Relaxed structures from a DFT study of an adlayer of HCOO on Ru(10-15)

They can include metastable forms and reference structures, such as a clean host or a free molecule. Learned potentials proposed many of the starting structures, and made any amorphous part.

A slab (C10H10O20Ru80), relaxed in rev-vdW-DF2 with the first 40 atoms held:
120
Lattice="12.5651 0 0 -1.1695 10.7792 0 0 0 25" pbc="T T F"
Ru 6.883 0.747 6
Ru 6.591 3.442 6
Ru 6.299 6.136 6
Ru 6.006 8.831 6
Ru 0.308 0.034 6.134
Ru 0.016 2.728 6.134
Ru -0.276 5.423 6.134
Ru -0.569 8.118 6.134
Ru 4.544 1.856 6.803
Ru 4.252 4.551 6.803
Ru 3.96 7.246 6.803
Ru 3.667 9.941 6.803
Ru 10.535 1.143 6.937
Ru 10.242 3.838 6.937
Ru 9.95 6.533 6.937
Ru 9.657 9.227 6.937
Ru 2.498 0.271 7.607
Ru 2.205 2.966 7.607
Ru 1.913 5.661 7.607
Ru 1.621 8.355 7.607
Ru 8.196 2.252 7.741
Ru 7.903 4.947 7.741
Ru 7.611 7.642 7.741
Ru 7.318 10.337 7.741
Ru 0.159 1.381 8.411
Ru -0.134 4.075 8.411
Ru -0.426 6.77 8.411
Ru -0.718 9.465 8.411
Ru 6.149 0.667 8.544
Ru 5.857 3.362 8.544
Ru 5.564 6.057 8.544
Ru 5.272 8.752 8.544
Ru 10.385 2.49 9.214
Ru 10.092 5.185 9.214
Ru 9.8 7.88 9.214
Ru 9.508 10.574 9.214
Ru 3.81 1.777 9.348
Ru 3.518 4.471 9.348
Ru 3.225 7.166 9.348
Ru 2.933 9.861 9.348
Ru 8.348 0.905 10.034
Ru 8.055 3.602 10.035
Ru 7.75 6.295 10.035
Ru 7.476 8.997 10.042
Ru 1.763 0.194 10.133
Ru 1.466 2.884 10.132
Ru 1.178 5.581 10.133
Ru 0.882 8.277 10.135
Ru 5.997 2.008 10.773
Ru 5.7 4.706 10.776
Ru 5.409 7.399 10.774
Ru 5.12 10.105 10.767
Ru 11.964 1.3 10.94
Ru 11.683 3.993 10.94
Ru 11.395 6.691 10.941
Ru 11.104 9.38 10.943
Ru 3.946 0.433 11.572
Ru 3.64 3.114 11.593
Ru 3.351 5.816 11.571
Ru 3.049 8.51 11.59
Ru 9.575 2.417 11.775
Ru 9.276 5.116 11.751
Ru 8.999 7.785 11.754
Ru 8.669 10.487 11.811
Ru 1.294 4.244 12.35
Ru 1.558 1.52 12.351
Ru 0.996 6.906 12.358
Ru 0.718 9.651 12.354
Ru 7.448 0.793 12.471
Ru 7.184 3.483 12.486
Ru 6.849 6.203 12.493
Ru 6.577 8.868 12.491
Ru 11.88 2.662 13.123
Ru 11.38 8.087 13.146
Ru 10.97 10.714 13.127
Ru 5.193 1.923 13.247
Ru 4.868 4.595 13.245
Ru 11.629 5.31 13.154
Ru 4.542 7.328 13.236
Ru 4.305 10.02 13.243
O 9.823 2.557 13.894
O 9.614 5.343 13.852
O 9.437 7.655 13.853
O 9.005 10.511 13.874
O 2.384 1.451 14.29
O 2.148 4.549 14.283
C 9.964 6.531 14.315
O 1.755 6.79 14.328
O 1.562 9.982 14.284
O 7.844 3.396 14.524
H 8.363 0.348 14.568
O 7.174 6.404 14.582
O 7.005 8.664 14.558
C 2.759 0.36 14.811
C 9.024 3.064 14.766
C 2.147 5.698 14.832
C 9.423 0.115 14.902
O -0.14 2.787 15.131
C 7.221 7.549 15.117
O -1.049 10.623 15.148
O -0.465 5.027 15.233
O -0.726 8.381 15.19
O 5.306 2.152 15.305
O 5.069 4.408 15.298
O 4.442 7.562 15.317
O 4.353 9.829 15.311
H 10.319 6.559 15.354
C -0.193 3.893 15.731
C -0.824 9.522 15.724
H 3.186 0.425 15.828
H 9.411 3.145 15.796
C 5.263 3.291 15.86
H 2.561 5.751 15.855
C 4.378 8.698 15.876
O 9.786 0.216 16.05
H 7.473 7.584 16.195
H 0.02 3.871 16.818
H -0.68 9.565 16.821
H 5.398 3.308 16.957
H 4.345 8.701 16.983

A slab (C10H10O20Ru80), relaxed in rev-vdW-DF2 with the first 40 atoms held:
120
Lattice="12.5651 0 0 -1.1695 10.7792 0 0 0 25" pbc="T T F"
Ru 6.883 0.747 6
Ru 6.591 3.442 6
Ru 6.299 6.136 6
Ru 6.006 8.831 6
Ru 0.308 0.034 6.134
Ru 0.016 2.728 6.134
Ru -0.276 5.423 6.134
Ru -0.569 8.118 6.134
Ru 4.544 1.856 6.803
Ru 4.252 4.551 6.803
Ru 3.96 7.246 6.803
Ru 3.667 9.941 6.803
Ru 10.535 1.143 6.937
Ru 10.242 3.838 6.937
Ru 9.95 6.533 6.937
Ru 9.657 9.227 6.937
Ru 2.498 0.271 7.607
Ru 2.205 2.966 7.607
Ru 1.913 5.661 7.607
Ru 1.621 8.355 7.607
Ru 8.196 2.252 7.741
Ru 7.903 4.947 7.741
Ru 7.611 7.642 7.741
Ru 7.318 10.337 7.741
Ru 0.159 1.381 8.411
Ru -0.134 4.075 8.411
Ru -0.426 6.77 8.411
Ru -0.718 9.465 8.411
Ru 6.149 0.667 8.544
Ru 5.857 3.362 8.544
Ru 5.564 6.057 8.544
Ru 5.272 8.752 8.544
Ru 10.385 2.49 9.214
Ru 10.092 5.185 9.214
Ru 9.8 7.88 9.214
Ru 9.508 10.574 9.214
Ru 3.81 1.777 9.348
Ru 3.518 4.471 9.348
Ru 3.225 7.166 9.348
Ru 2.933 9.861 9.348
Ru 8.348 0.907 10.042
Ru 8.049 3.6 10.046
Ru 7.769 6.298 10.041
Ru 7.464 8.992 10.039
Ru 1.763 0.193 10.134
Ru 1.462 2.883 10.128
Ru 1.176 5.578 10.129
Ru 0.882 8.275 10.132
Ru 5.999 2.018 10.788
Ru 5.704 4.705 10.78
Ru 5.414 7.402 10.774
Ru 5.124 10.107 10.776
Ru 11.973 1.304 10.94
Ru 11.68 3.997 10.938
Ru 11.399 6.695 10.938
Ru 11.103 9.39 10.939
Ru 3.937 0.411 11.562
Ru 3.621 3.118 11.582
Ru 3.346 5.809 11.556
Ru 3.048 8.507 11.582
Ru 9.57 2.408 11.772
Ru 9.279 5.098 11.769
Ru 9.005 7.806 11.765
Ru 8.688 10.486 11.76
Ru 1.28 4.238 12.348
Ru 1.6 1.52 12.351
Ru 1.021 6.896 12.353
Ru 0.705 9.639 12.355
Ru 7.458 0.813 12.508
Ru 7.15 3.524 12.517
Ru 6.883 6.228 12.487
Ru 6.564 8.88 12.494
Ru 11.927 2.641 13.13
Ru 11.609 5.39 13.14
Ru 11.383 8.031 13.12
Ru 12.19 0.006 13.159
Ru 5.155 1.888 13.226
Ru 4.867 4.598 13.216
Ru 4.548 7.293 13.222
Ru 4.268 9.952 13.229
O 9.028 10.414 13.85
O 9.894 2.655 13.873
O 9.64 4.97 13.864
O 9.421 8.111 13.854
O 2.576 1.409 14.259
O 2.108 4.473 14.284
O 1.916 6.74 14.291
C 9.651 9.343 14.31
O 1.462 9.913 14.317
C 10.122 3.852 14.357
O 7.336 6.5 14.525
O 7.793 0.829 14.597
O 7.475 3.739 14.636
O 6.971 8.736 14.586
C 2.816 0.283 14.809
C 2.223 5.62 14.809
O -0.042 2.591 15.149
C 7.29 7.623 15.097
O 0.12 0.334 15.217
O 5.766 1.656 15.194
O 5.438 4.563 15.188
O -0.512 5.678 15.208
O -0.625 7.939 15.158
O 4.52 7.438 15.317
O 4.257 9.686 15.313
C 6.926 1.186 15.435
H 10.481 3.897 15.394
C 6.623 4.189 15.449
H 9.986 9.396 15.355
C 0.152 1.489 15.731
C -0.469 6.829 15.732
H 3.258 0.324 15.821
H 2.664 5.648 15.822
C 4.367 8.561 15.878
H 7.556 7.633 16.173
H 7.2 1.09 16.503
H 6.929 4.248 16.511
H 0.383 1.54 16.814
H -0.264 6.863 16.821
H 4.33 8.559 16.985

A slab (C10H10O20Ru80), relaxed in rev-vdW-DF2 with the first 40 atoms held:
120
Lattice="12.5651 0 0 -1.1695 10.7792 0 0 0 25" pbc="T T F"
Ru 6.883 0.747 6
Ru 6.591 3.442 6
Ru 6.299 6.136 6
Ru 6.006 8.831 6
Ru 0.308 0.034 6.134
Ru 0.016 2.728 6.134
Ru -0.276 5.423 6.134
Ru -0.569 8.118 6.134
Ru 4.544 1.856 6.803
Ru 4.252 4.551 6.803
Ru 3.96 7.246 6.803
Ru 3.667 9.941 6.803
Ru 10.535 1.143 6.937
Ru 10.242 3.838 6.937
Ru 9.95 6.533 6.937
Ru 9.657 9.227 6.937
Ru 2.498 0.271 7.607
Ru 2.205 2.966 7.607
Ru 1.913 5.661 7.607
Ru 1.621 8.355 7.607
Ru 8.196 2.252 7.741
Ru 7.903 4.947 7.741
Ru 7.611 7.642 7.741
Ru 7.318 10.337 7.741
Ru 0.159 1.381 8.411
Ru -0.134 4.075 8.411
Ru -0.426 6.77 8.411
Ru -0.718 9.465 8.411
Ru 6.149 0.667 8.544
Ru 5.857 3.362 8.544
Ru 5.564 6.057 8.544
Ru 5.272 8.752 8.544
Ru 10.385 2.49 9.214
Ru 10.092 5.185 9.214
Ru 9.8 7.88 9.214
Ru 9.508 10.574 9.214
Ru 3.81 1.777 9.348
Ru 3.518 4.471 9.348
Ru 3.225 7.166 9.348
Ru 2.933 9.861 9.348
Ru 8.348 0.906 10.041
Ru 8.046 3.602 10.043
Ru 7.764 6.296 10.041
Ru 7.462 8.991 10.043
Ru 1.765 0.191 10.132
Ru 1.468 2.884 10.132
Ru 1.181 5.58 10.132
Ru 0.883 8.273 10.132
Ru 5.998 2.01 10.777
Ru 5.706 4.709 10.773
Ru 5.414 7.4 10.777
Ru 5.121 10.098 10.773
Ru 11.977 1.302 10.937
Ru 11.683 3.998 10.938
Ru 11.393 6.692 10.937
Ru 11.098 9.388 10.938
Ru 3.944 0.418 11.566
Ru 3.632 3.129 11.59
Ru 3.359 5.808 11.566
Ru 3.047 8.518 11.59
Ru 9.583 2.411 11.765
Ru 9.267 5.097 11.765
Ru 8.998 7.801 11.765
Ru 8.682 10.487 11.764
Ru 1.596 1.509 12.352
Ru 1.28 4.241 12.352
Ru 1.011 6.899 12.352
Ru 0.696 9.63 12.352
Ru 7.455 0.815 12.493
Ru 7.149 3.476 12.507
Ru 6.87 6.204 12.493
Ru 6.564 8.865 12.507
Ru 11.955 2.64 13.118
Ru 11.37 8.029 13.118
Ru 12.171 0 13.155
Ru 5.119 1.934 13.236
Ru 4.87 4.606 13.241
Ru 11.586 5.389 13.155
Ru 4.535 7.323 13.236
Ru 4.285 9.996 13.241
O 9.985 2.691 13.854
O 9.593 4.996 13.857
O 9.4 8.081 13.854
O 9.008 10.386 13.857
O 2.474 1.373 14.283
C 10.204 3.92 14.316
O 2.026 4.493 14.313
O 1.89 6.762 14.283
C 9.62 9.31 14.316
O 1.442 9.882 14.312
O 7.827 0.999 14.545
O 7.242 6.389 14.545
O 7.56 3.257 14.599
O 6.975 8.647 14.599
C 2.741 0.253 14.824
C 2.155 5.642 14.824
C 7.827 2.128 15.111
C 7.243 7.518 15.111
O 0.056 0.319 15.225
O -0.054 2.578 15.155
O -0.529 5.709 15.225
O -0.638 7.968 15.154
O 5.052 2.155 15.323
O 4.892 4.419 15.309
O 4.468 7.544 15.323
O 4.308 9.809 15.309
H 10.544 3.972 15.359
H 9.959 9.362 15.359
C 0.095 1.473 15.741
C -0.49 6.863 15.741
H 3.159 0.293 15.845
H 2.573 5.683 15.846
C 4.966 3.291 15.876
C 4.382 8.681 15.876
H 8.084 2.128 16.189
H 7.5 7.517 16.189
H 0.29 1.518 16.831
H -0.294 6.908 16.831
H 4.954 3.298 16.983
H 4.371 8.688 16.983

A slab (C11H11O22Ru80), relaxed in rev-vdW-DF2 with the first 40 atoms held:
124
Lattice="12.5651 0 0 -1.1695 10.7792 0 0 0 25" pbc="T T F"
Ru 6.883 0.747 6
Ru 6.591 3.442 6
Ru 6.299 6.136 6
Ru 6.006 8.831 6
Ru 0.308 0.034 6.134
Ru 0.016 2.728 6.134
Ru -0.276 5.423 6.134
Ru -0.569 8.118 6.134
Ru 4.544 1.856 6.803
Ru 4.252 4.551 6.803
Ru 3.96 7.246 6.803
Ru 3.667 9.941 6.803
Ru 10.535 1.143 6.937
Ru 10.242 3.838 6.937
Ru 9.95 6.533 6.937
Ru 9.657 9.227 6.937
Ru 2.498 0.271 7.607
Ru 2.205 2.966 7.607
Ru 1.913 5.661 7.607
Ru 1.621 8.355 7.607
Ru 8.196 2.252 7.741
Ru 7.903 4.947 7.741
Ru 7.611 7.642 7.741
Ru 7.318 10.337 7.741
Ru 0.159 1.381 8.411
Ru -0.134 4.075 8.411
Ru -0.426 6.77 8.411
Ru -0.718 9.465 8.411
Ru 6.149 0.667 8.544
Ru 5.857 3.362 8.544
Ru 5.564 6.057 8.544
Ru 5.272 8.752 8.544
Ru 10.385 2.49 9.214
Ru 10.092 5.185 9.214
Ru 9.8 7.88 9.214
Ru 9.508 10.574 9.214
Ru 3.81 1.777 9.348
Ru 3.518 4.471 9.348
Ru 3.225 7.166 9.348
Ru 2.933 9.861 9.348
Ru 8.057 3.601 10.033
Ru 7.752 6.296 10.03
Ru 7.478 9.002 10.044
Ru 1.77 0.199 10.135
Ru 8.357 0.907 10.061
Ru 1.466 2.888 10.124
Ru 1.178 5.582 10.132
Ru 0.884 8.278 10.131
Ru 5.997 2.012 10.769
Ru 5.7 4.707 10.765
Ru 5.41 7.408 10.764
Ru 5.111 10.102 10.784
Ru 11.963 1.299 10.936
Ru 11.679 3.992 10.939
Ru 11.396 6.689 10.938
Ru 11.105 9.375 10.934
Ru 3.953 0.421 11.593
Ru 3.632 3.123 11.589
Ru 3.347 5.817 11.565
Ru 3.049 8.525 11.611
Ru 9.281 5.114 11.747
Ru 9.002 7.782 11.747
Ru 9.571 2.42 11.79
Ru 8.667 10.488 11.833
Ru 1.553 1.535 12.337
Ru 1.286 4.243 12.347
Ru 0.714 9.659 12.342
Ru 0.994 6.907 12.358
Ru 7.446 0.798 12.493
Ru 7.179 3.498 12.473
Ru 6.85 6.205 12.483
Ru 6.586 8.855 12.484
Ru 11.856 2.656 13.124
Ru 11.38 8.084 13.138
Ru 10.989 10.706 13.109
Ru 5.139 1.973 13.236
Ru 4.87 4.619 13.223
Ru 11.625 5.309 13.152
Ru 4.563 7.301 13.215
Ru 4.369 10.017 13.309
O 9.612 5.345 13.85
O 9.428 7.647 13.832
O 9.778 2.513 13.913
O 9.13 10.395 13.907
O 2.337 1.495 14.271
O 2.105 4.536 14.289
C 9.935 6.532 14.32
O 1.706 6.774 14.346
O 1.456 10.024 14.262
O 7.821 3.463 14.477
O 6.946 0.435 14.582
O 7.179 6.41 14.571
O 6.933 8.66 14.552
C 2.66 0.39 14.8
C 8.977 3.074 14.755
C 2.073 5.675 14.852
O -0.187 2.779 15.138
C 7.183 7.552 15.113
O -0.993 10.634 15.117
O -0.495 5.022 15.238
O -0.705 8.385 15.163
C 8.715 10.425 15.197
O 4.983 2.278 15.305
O 5.039 4.534 15.281
O 4.416 7.324 15.287
O 3.752 9.48 15.306
H 9.095 0.386 15.359
H 10.286 6.575 15.36
C -0.238 3.886 15.739
C -0.802 9.524 15.698
H 3.046 0.436 15.833
H 9.344 3.184 15.786
C 3.956 8.367 15.848
C 6.905 0.686 15.889
C 5.061 3.413 15.862
H 2.436 5.71 15.894
O 9.197 9.748 16.078
H 7.434 7.598 16.19
H 6.059 0.185 16.386
O 7.722 1.36 16.497
H -0.037 3.862 16.828
H -0.665 9.565 16.794
H 3.724 8.279 16.928
H 5.151 3.422 16.964

A slab (C11H11O22Ru80), relaxed in rev-vdW-DF2 with the first 40 atoms held:
124
Lattice="12.5651 0 0 -1.1695 10.7792 0 0 0 25" pbc="T T F"
Ru 6.883 0.747 6
Ru 6.591 3.442 6
Ru 6.299 6.136 6
Ru 6.006 8.831 6
Ru 0.308 0.034 6.134
Ru 0.016 2.728 6.134
Ru -0.276 5.423 6.134
Ru -0.569 8.118 6.134
Ru 4.544 1.856 6.803
Ru 4.252 4.551 6.803
Ru 3.96 7.246 6.803
Ru 3.667 9.941 6.803
Ru 10.535 1.143 6.937
Ru 10.242 3.838 6.937
Ru 9.95 6.533 6.937
Ru 9.657 9.227 6.937
Ru 2.498 0.271 7.607
Ru 2.205 2.966 7.607
Ru 1.913 5.661 7.607
Ru 1.621 8.355 7.607
Ru 8.196 2.252 7.741
Ru 7.903 4.947 7.741
Ru 7.611 7.642 7.741
Ru 7.318 10.337 7.741
Ru 0.159 1.381 8.411
Ru -0.134 4.075 8.411
Ru -0.426 6.77 8.411
Ru -0.718 9.465 8.411
Ru 6.149 0.667 8.544
Ru 5.857 3.362 8.544
Ru 5.564 6.057 8.544
Ru 5.272 8.752 8.544
Ru 10.385 2.49 9.214
Ru 10.092 5.185 9.214
Ru 9.8 7.88 9.214
Ru 9.508 10.574 9.214
Ru 3.81 1.777 9.348
Ru 3.518 4.471 9.348
Ru 3.225 7.166 9.348
Ru 2.933 9.861 9.348
Ru 8.057 3.601 10.033
Ru 7.752 6.296 10.03
Ru 7.478 9.002 10.044
Ru 1.77 0.198 10.134
Ru 8.357 0.907 10.061
Ru 1.466 2.888 10.124
Ru 1.178 5.582 10.132
Ru 0.884 8.277 10.131
Ru 5.997 2.012 10.769
Ru 5.7 4.707 10.765
Ru 5.41 7.408 10.764
Ru 5.111 10.102 10.784
Ru 11.963 1.299 10.936
Ru 11.679 3.992 10.939
Ru 11.396 6.689 10.938
Ru 11.105 9.374 10.934
Ru 3.953 0.421 11.592
Ru 3.632 3.122 11.589
Ru 3.346 5.817 11.565
Ru 3.048 8.525 11.61
Ru 9.281 5.115 11.747
Ru 9.002 7.782 11.746
Ru 9.571 2.42 11.789
Ru 8.667 10.488 11.834
Ru 1.554 1.535 12.338
Ru 1.285 4.242 12.348
Ru 0.715 9.659 12.342
Ru 0.994 6.906 12.358
Ru 7.447 0.798 12.493
Ru 7.179 3.498 12.473
Ru 6.849 6.206 12.483
Ru 6.586 8.855 12.483
Ru 11.855 2.656 13.124
Ru 11.38 8.084 13.139
Ru 10.99 10.705 13.109
Ru 5.14 1.973 13.235
Ru 4.87 4.619 13.223
Ru 11.625 5.308 13.152
Ru 4.562 7.3 13.215
Ru 4.367 10.017 13.308
O 9.612 5.347 13.85
O 9.427 7.649 13.831
O 9.778 2.512 13.912
O 9.132 10.395 13.907
O 2.337 1.496 14.271
O 2.103 4.532 14.291
C 9.934 6.535 14.32
O 1.705 6.771 14.347
O 1.461 10.025 14.261
O 7.822 3.465 14.476
O 6.946 0.438 14.579
O 7.178 6.41 14.571
O 6.931 8.661 14.552
C 2.662 0.391 14.8
C 8.978 3.074 14.754
C 2.07 5.672 14.853
O -0.196 2.776 15.14
C 7.18 7.552 15.114
O -0.99 10.634 15.116
O -0.501 5.019 15.239
O -0.702 8.384 15.162
C 8.716 10.415 15.198
O 4.982 2.279 15.306
O 5.043 4.535 15.281
O 4.414 7.322 15.287
O 3.758 9.48 15.309
H 9.092 0.372 15.363
H 10.284 6.578 15.36
C -0.253 3.883 15.742
C -0.797 9.523 15.697
H 3.048 0.437 15.833
H 9.346 3.185 15.784
C 6.908 0.693 15.884
C 5.064 3.413 15.862
H 2.429 5.706 15.897
C 3.961 8.366 15.851
O 9.202 9.736 16.074
H 7.427 7.598 16.191
H 6.062 0.195 16.385
O 7.727 1.366 16.489
H -0.066 3.857 16.834
H -0.658 9.565 16.793
H 3.732 8.278 16.931
H 5.157 3.422 16.964

A slab (C11H11O22Ru80), relaxed in rev-vdW-DF2 with the first 40 atoms held:
124
Lattice="12.5651 0 0 -1.1695 10.7792 0 0 0 25" pbc="T T F"
Ru 6.883 0.747 6
Ru 6.591 3.442 6
Ru 6.299 6.136 6
Ru 6.006 8.831 6
Ru 0.308 0.034 6.134
Ru 0.016 2.728 6.134
Ru -0.276 5.423 6.134
Ru -0.569 8.118 6.134
Ru 4.544 1.856 6.803
Ru 4.252 4.551 6.803
Ru 3.96 7.246 6.803
Ru 3.667 9.941 6.803
Ru 10.535 1.143 6.937
Ru 10.242 3.838 6.937
Ru 9.95 6.533 6.937
Ru 9.657 9.227 6.937
Ru 2.498 0.271 7.607
Ru 2.205 2.966 7.607
Ru 1.913 5.661 7.607
Ru 1.621 8.355 7.607
Ru 8.196 2.252 7.741
Ru 7.903 4.947 7.741
Ru 7.611 7.642 7.741
Ru 7.318 10.337 7.741
Ru 0.159 1.381 8.411
Ru -0.134 4.075 8.411
Ru -0.426 6.77 8.411
Ru -0.718 9.465 8.411
Ru 6.149 0.667 8.544
Ru 5.857 3.362 8.544
Ru 5.564 6.057 8.544
Ru 5.272 8.752 8.544
Ru 10.385 2.49 9.214
Ru 10.092 5.185 9.214
Ru 9.8 7.88 9.214
Ru 9.508 10.574 9.214
Ru 3.81 1.777 9.348
Ru 3.518 4.471 9.348
Ru 3.225 7.166 9.348
Ru 2.933 9.861 9.348
Ru 8.357 0.905 10.049
Ru 8.056 3.603 10.027
Ru 7.75 6.296 10.03
Ru 7.475 8.997 10.041
Ru 1.773 0.194 10.14
Ru 1.469 2.883 10.128
Ru 1.18 5.579 10.134
Ru 0.886 8.275 10.132
Ru 5.99 2.013 10.773
Ru 5.697 4.703 10.765
Ru 5.41 7.406 10.767
Ru 5.115 10.099 10.772
Ru 11.961 1.299 10.933
Ru 11.682 3.994 10.937
Ru 11.396 6.69 10.938
Ru 11.104 9.379 10.937
Ru 3.956 0.44 11.607
Ru 3.64 3.108 11.613
Ru 3.352 5.815 11.571
Ru 3.049 8.516 11.609
Ru 9.28 5.119 11.741
Ru 9.002 7.787 11.746
Ru 9.564 2.422 11.776
Ru 8.678 10.475 11.809
Ru 1.538 1.517 12.344
Ru 0.708 9.647 12.347
Ru 1.287 4.238 12.35
Ru 0.993 6.902 12.359
Ru 7.457 0.795 12.462
Ru 7.192 3.51 12.468
Ru 6.845 6.205 12.486
Ru 6.586 8.867 12.487
Ru 11.851 2.657 13.117
Ru 11.373 8.076 13.141
Ru 10.962 10.7 13.114
Ru 4.89 4.614 13.235
Ru 11.623 5.306 13.151
Ru 4.559 7.307 13.222
Ru 5.239 1.941 13.287
Ru 4.333 9.996 13.272
O 9.604 5.35 13.841
O 9.793 2.571 13.871
O 9.419 7.657 13.852
O 9.043 10.694 13.932
O 2.19 1.432 14.305
O 2.089 4.534 14.301
C 9.942 6.532 14.314
O 1.699 6.775 14.344
O 1.441 9.984 14.281
O 6.756 0.803 14.508
O 7.825 3.453 14.476
O 7.15 6.424 14.58
O 6.932 8.683 14.578
C 8.978 3.049 14.745
C 2.576 0.351 14.829
C 2.061 5.676 14.857
O -0.203 2.767 15.133
C 7.138 7.558 15.132
O 4.548 2.297 15.246
O -0.514 5.009 15.24
O -0.702 8.325 15.188
C 8.89 10.356 15.23
O -1.089 10.556 15.177
O 4.989 4.51 15.287
O 4.38 7.385 15.299
O 3.874 9.587 15.323
H 10.295 6.552 15.354
H 9.2 9.321 15.457
C -0.268 3.87 15.74
C -0.78 9.46 15.732
C 7.011 0.685 15.843
H 9.32 3.054 15.791
C 4.731 3.393 15.838
H 2.95 0.412 15.864
H 2.421 5.719 15.9
C 4.012 8.461 15.865
O 9.654 0.35 16.068
H 6.172 10.445 16.098
H 7.331 7.577 16.223
O 6.878 1.582 16.638
H -0.091 3.838 16.833
H -0.563 9.504 16.818
H 4.651 3.392 16.939
H 3.807 8.397 16.952

A slab (C11H11O22Ru80), relaxed in rev-vdW-DF2 with the first 40 atoms held:
124
Lattice="12.5651 0 0 -1.1695 10.7792 0 0 0 25" pbc="T T F"
Ru 6.883 0.747 6
Ru 6.591 3.442 6
Ru 6.299 6.136 6
Ru 6.006 8.831 6
Ru 0.308 0.034 6.134
Ru 0.016 2.728 6.134
Ru -0.276 5.423 6.134
Ru -0.569 8.118 6.134
Ru 4.544 1.856 6.803
Ru 4.252 4.551 6.803
Ru 3.96 7.246 6.803
Ru 3.667 9.941 6.803
Ru 10.535 1.143 6.937
Ru 10.242 3.838 6.937
Ru 9.95 6.533 6.937
Ru 9.657 9.227 6.937
Ru 2.498 0.271 7.607
Ru 2.205 2.966 7.607
Ru 1.913 5.661 7.607
Ru 1.621 8.355 7.607
Ru 8.196 2.252 7.741
Ru 7.903 4.947 7.741
Ru 7.611 7.642 7.741
Ru 7.318 10.337 7.741
Ru 0.159 1.381 8.411
Ru -0.134 4.075 8.411
Ru -0.426 6.77 8.411
Ru -0.718 9.465 8.411
Ru 6.149 0.667 8.544
Ru 5.857 3.362 8.544
Ru 5.564 6.057 8.544
Ru 5.272 8.752 8.544
Ru 10.385 2.49 9.214
Ru 10.092 5.185 9.214
Ru 9.8 7.88 9.214
Ru 9.508 10.574 9.214
Ru 3.81 1.777 9.348
Ru 3.518 4.471 9.348
Ru 3.225 7.166 9.348
Ru 2.933 9.861 9.348
Ru 8.053 3.601 10.013
Ru 7.755 6.297 10.018
Ru 7.481 8.996 10.045
Ru 1.767 0.196 10.132
Ru 8.356 0.902 10.057
Ru 1.478 2.884 10.113
Ru 1.184 5.587 10.126
Ru 0.893 8.283 10.139
Ru 6 2.009 10.769
Ru 5.699 4.714 10.774
Ru 5.398 7.396 10.797
Ru 5.111 10.095 10.784
Ru 11.968 1.303 10.937
Ru 11.675 3.993 10.947
Ru 11.399 6.668 10.933
Ru 11.102 9.378 10.936
Ru 3.95 0.431 11.602
Ru 3.637 3.13 11.598
Ru 3.342 5.824 11.596
Ru 3.044 8.516 11.622
Ru 9.371 5.093 11.673
Ru 9.58 2.433 11.773
Ru 8.999 7.763 11.76
Ru 8.679 10.498 11.827
Ru 1.556 1.54 12.333
Ru 1.293 4.213 12.32
Ru 0.959 6.928 12.34
Ru 0.697 9.653 12.342
Ru 7.451 0.797 12.483
Ru 7.2 3.515 12.456
Ru 6.94 6.177 12.474
Ru 6.598 8.865 12.485
Ru 11.882 2.685 13.142
Ru 11.622 5.348 13.136
Ru 11.31 8.065 13.124
Ru 10.984 10.726 13.109
Ru 5.161 1.985 13.241
Ru 4.897 4.631 13.23
Ru 4.637 7.293 13.283
Ru 4.362 10.049 13.293
O 9.358 7.638 13.837
O 9.759 2.427 13.895
O 9.129 10.405 13.904
O 2.28 1.504 14.287
O 2.094 4.373 14.293
O 1.355 10.031 14.286
O 7.83 6.127 14.425
O 7.845 3.464 14.453
O 0.687 6.117 14.533
O 6.994 8.889 14.537
O 6.842 0.502 14.587
C 8.949 2.955 14.745
C 8.827 6.832 14.686
O 3.047 7.385 14.683
C 2.571 0.398 14.825
C 1.59 5.313 14.959
O 10.902 4.916 15.102
O -1.041 10.649 15.131
O 12.147 3.027 15.238
O 5.504 7.354 15.22
O -0.851 8.385 15.163
O 3.673 9.473 15.243
C 8.668 10.485 15.175
H 9.016 0.423 15.273
O 4.888 2.303 15.314
O 5.046 4.555 15.284
C 6.408 8.201 15.425
C 3.027 8.4 15.432
C 11.512 3.997 15.74
H 9.288 6.799 15.685
C -0.924 9.524 15.706
H 9.236 2.913 15.803
H 2.935 0.441 15.867
C 6.788 0.672 15.911
C 4.985 3.435 15.869
H 1.936 5.443 15.999
O 9.141 9.876 16.11
H 2.399 8.336 16.342
H 5.944 0.13 16.369
H 6.743 8.365 16.467
O 7.593 1.321 16.558
H 11.467 4.045 16.846
H -0.825 9.55 16.806
H 5.016 3.451 16.975
